Relaxed surfaces of Ag3SnF8 (C222)

Miller indices refer to the conventional cell with roughly a = 5.7 Å, b = 11.2 Å, c = 7.0 Å. A slab's termination, or an adsorbate's site, needn't be the most stable one. Unless it was free, the lattice is the bulk crystal's, which may come from another functional.

A (110) slab with N added as an adsorbate (12 Ag, 32 F, 1 N and 4 Sn atoms, net moment 4 μB), relaxed in RPBE with the first 33 atoms held:
49
Lattice="7.1249 0 0 0 13.205 0 0 0 25.0704" pbc="T T F"
F 5.01 8.797 7.336
F 2.122 1.942 7.444
F 5.011 1.96 7.383
F 2.123 8.6 7.425
Ag 5.475 12.818 7.421
F 3.569 4.526 7.721
F 3.576 11.215 7.792
F 0.058 11.341 7.783
F 0.252 4.75 7.943
Ag 7.098 9.29 8.507
Sn 3.556 2.744 8.595
Sn 3.573 9.337 8.604
Ag 0.02 2.814 8.688
Ag 1.787 6.102 8.654
Ag 1.729 12.58 8.907
F 3.562 0.892 9.544
F 3.562 7.495 9.544
F 0 0.806 9.587
F 0 7.408 9.587
F 2.104 3.457 9.788
F 2.104 10.059 9.788
F 5.021 3.221 9.908
F 5.021 9.823 9.908
Ag 5.456 0.768 11.285
Ag 5.456 7.371 11.285
F 5.021 4.918 12.663
F 5.021 11.521 12.663
F 2.104 4.682 12.782
F 2.104 11.285 12.782
F 3.562 0.644 13.027
F 0 0.73 12.983
F 3.562 7.247 13.027
F 0 7.333 12.983
Ag 1.703 8.822 13.582
Ag 1.806 1.992 13.852
Ag 0.017 5.308 13.906
Sn 3.558 5.41 13.964
Sn 3.576 11.999 13.968
Ag 7.093 12.036 14.119
N 0.334 3.349 14.594
F 3.578 3.604 14.818
F 3.58 10.141 14.799
F 0.062 9.979 14.88
Ag 5.482 8.521 15.106
F 2.14 12.797 15.136
F 2.126 6.14 15.159
F 5.021 6.145 15.194
F 4.98 12.587 15.252
F 6.611 2.858 15.521

A (110) slab (12 Ag, 32 F and 4 Sn atoms, net moment 3.8 μB), relaxed in RPBE with the first 33 atoms held:
48
Lattice="7.1249 0 0 0 13.205 0 0 0 25.0704" pbc="T T F"
F 5.01 8.797 7.336
F 2.122 1.942 7.444
F 5.011 1.96 7.383
F 2.123 8.6 7.425
Ag 5.475 12.818 7.421
F 3.569 4.526 7.721
F 3.576 11.215 7.792
F 0.058 11.341 7.783
F 0.252 4.75 7.943
Ag 7.098 9.29 8.507
Sn 3.556 2.744 8.595
Sn 3.573 9.337 8.604
Ag 0.02 2.814 8.688
Ag 1.787 6.102 8.654
Ag 1.729 12.58 8.907
F 3.562 0.892 9.544
F 3.562 7.495 9.544
F 0 0.806 9.587
F 0 7.408 9.587
F 2.104 3.457 9.788
F 2.104 10.059 9.788
F 5.021 3.221 9.908
F 5.021 9.823 9.908
Ag 5.456 0.768 11.285
Ag 5.456 7.371 11.285
F 5.021 4.918 12.663
F 5.021 11.521 12.663
F 2.104 4.682 12.782
F 2.104 11.285 12.782
F 3.562 0.644 13.027
F 0 0.73 12.983
F 3.562 7.247 13.027
F 0 7.333 12.983
Ag 1.729 8.76 13.68
Ag 1.79 2.035 13.921
Ag 0.02 5.325 13.887
Sn 3.556 5.395 13.974
Sn 3.572 12.006 13.965
Ag 7.097 12.061 14.071
F 0.252 3.386 14.636
F 0.058 10.008 14.793
F 3.577 10.126 14.777
F 3.57 3.616 14.854
F 2.121 6.202 15.125
Ag 5.481 8.525 15.128
F 2.123 12.742 15.147
F 5.011 6.182 15.186
F 5.006 12.544 15.239

A (110) slab with O added as an adsorbate (12 Ag, 32 F, 1 O and 4 Sn atoms, net moment 3.4 μB), relaxed in RPBE with the first 33 atoms held:
49
Lattice="7.1249 0 0 0 13.205 0 0 0 25.0704" pbc="T T F"
F 5.01 8.797 7.336
F 2.122 1.942 7.444
F 5.011 1.96 7.383
F 2.123 8.6 7.425
Ag 5.475 12.818 7.421
F 3.569 4.526 7.721
F 3.576 11.215 7.792
F 0.058 11.341 7.783
F 0.252 4.75 7.943
Ag 7.098 9.29 8.507
Sn 3.556 2.744 8.595
Sn 3.573 9.337 8.604
Ag 0.02 2.814 8.688
Ag 1.787 6.102 8.654
Ag 1.729 12.58 8.907
F 3.562 0.892 9.544
F 3.562 7.495 9.544
F 0 0.806 9.587
F 0 7.408 9.587
F 2.104 3.457 9.788
F 2.104 10.059 9.788
F 5.021 3.221 9.908
F 5.021 9.823 9.908
Ag 5.456 0.768 11.285
Ag 5.456 7.371 11.285
F 5.021 4.918 12.663
F 5.021 11.521 12.663
F 2.104 4.682 12.782
F 2.104 11.285 12.782
F 3.562 0.644 13.027
F 0 0.73 12.983
F 3.562 7.247 13.027
F 0 7.333 12.983
Ag 1.713 8.789 13.628
Ag 1.84 1.994 13.885
Ag 0.02 5.342 13.95
Sn 3.558 5.399 13.967
Sn 3.575 11.997 13.968
Ag 7.096 12.058 14.095
O 0.358 3.368 14.627
F 3.565 3.599 14.819
F 0.054 10.001 14.825
F 3.574 10.126 14.785
F 2.125 6.174 15.139
Ag 5.481 8.526 15.134
F 2.133 12.763 15.142
F 5.006 6.167 15.198
F 4.993 12.556 15.246
F 6.65 2.862 15.687

A (110) slab with CO added as an adsorbate (12 Ag, 1 C, 32 F, 1 O and 4 Sn atoms, net moment 3.8 μB), relaxed in RPBE with the first 33 atoms held:
50
Lattice="7.1249 0 0 0 13.205 0 0 0 25.0704" pbc="T T F"
F 5.01 8.797 7.336
F 2.122 1.942 7.444
F 5.011 1.96 7.383
F 2.123 8.6 7.425
Ag 5.475 12.818 7.421
F 3.569 4.526 7.721
F 3.576 11.215 7.792
F 0.058 11.341 7.783
F 0.252 4.75 7.943
Ag 7.098 9.29 8.507
Sn 3.556 2.744 8.595
Sn 3.573 9.337 8.604
Ag 0.02 2.814 8.688
Ag 1.787 6.102 8.654
Ag 1.729 12.58 8.907
F 3.562 0.892 9.544
F 3.562 7.495 9.544
F 0 0.806 9.587
F 0 7.408 9.587
F 2.104 3.457 9.788
F 2.104 10.059 9.788
F 5.021 3.221 9.908
F 5.021 9.823 9.908
Ag 5.456 0.768 11.285
Ag 5.456 7.371 11.285
F 5.021 4.918 12.663
F 5.021 11.521 12.663
F 2.104 4.682 12.782
F 2.104 11.285 12.782
F 3.562 0.644 13.027
F 0 0.73 12.983
F 3.562 7.247 13.027
F 0 7.333 12.983
Ag 1.738 8.752 13.641
Ag 1.753 2.075 13.881
Ag 0.011 5.368 13.905
Sn 3.567 5.396 13.981
Sn 3.57 12.009 13.964
Ag 7.098 12.05 14.074
F 0.218 3.429 14.644
F 3.498 3.579 14.821
F 3.553 10.149 14.799
F 0.019 9.974 14.922
F 5.042 6.045 15.195
F 2.135 6.2 15.151
F 2.127 12.754 15.151
F 4.997 12.512 15.27
Ag 5.621 9.062 16.107
C 4.596 8.093 17.548
O 3.993 7.534 18.333

A (110) slab with CO added as an adsorbate (12 Ag, 1 C, 32 F, 1 O and 4 Sn atoms, net moment 3.3 μB), relaxed in RPBE with the first 33 atoms held:
50
Lattice="7.1249 0 0 0 13.205 0 0 0 25.0704" pbc="T T F"
F 5.01 8.797 7.336
F 2.122 1.942 7.444
F 5.011 1.96 7.383
F 2.123 8.6 7.425
Ag 5.475 12.818 7.421
F 3.569 4.526 7.721
F 3.576 11.215 7.792
F 0.058 11.341 7.783
F 0.252 4.75 7.943
Ag 7.098 9.29 8.507
Sn 3.556 2.744 8.595
Sn 3.573 9.337 8.604
Ag 0.02 2.814 8.688
Ag 1.787 6.102 8.654
Ag 1.729 12.58 8.907
F 3.562 0.892 9.544
F 3.562 7.495 9.544
F 0 0.806 9.587
F 0 7.408 9.587
F 2.104 3.457 9.788
F 2.104 10.059 9.788
F 5.021 3.221 9.908
F 5.021 9.823 9.908
Ag 5.456 0.768 11.285
Ag 5.456 7.371 11.285
F 5.021 4.918 12.663
F 5.021 11.521 12.663
F 2.104 4.682 12.782
F 2.104 11.285 12.782
F 3.562 0.644 13.027
F 0 0.73 12.983
F 3.562 7.247 13.027
F 0 7.333 12.983
Ag 1.758 2.259 12.93
Ag 1.668 8.898 13.485
Sn 3.571 5.442 13.961
Sn 3.577 12.024 13.967
Ag 0.006 12.129 14.2
Ag 7.114 5.536 14.269
F 3.572 10.144 14.776
F 3.646 3.728 14.912
F 0.081 10.066 14.904
F 2.103 6.204 15.13
F 4.964 6.31 15.212
Ag 5.455 8.685 15.224
F 5.01 12.578 15.244
F 2.137 12.694 15.181
F 6.933 2.813 15.286
C 7.011 4.069 15.78
O 7.023 4.356 16.929
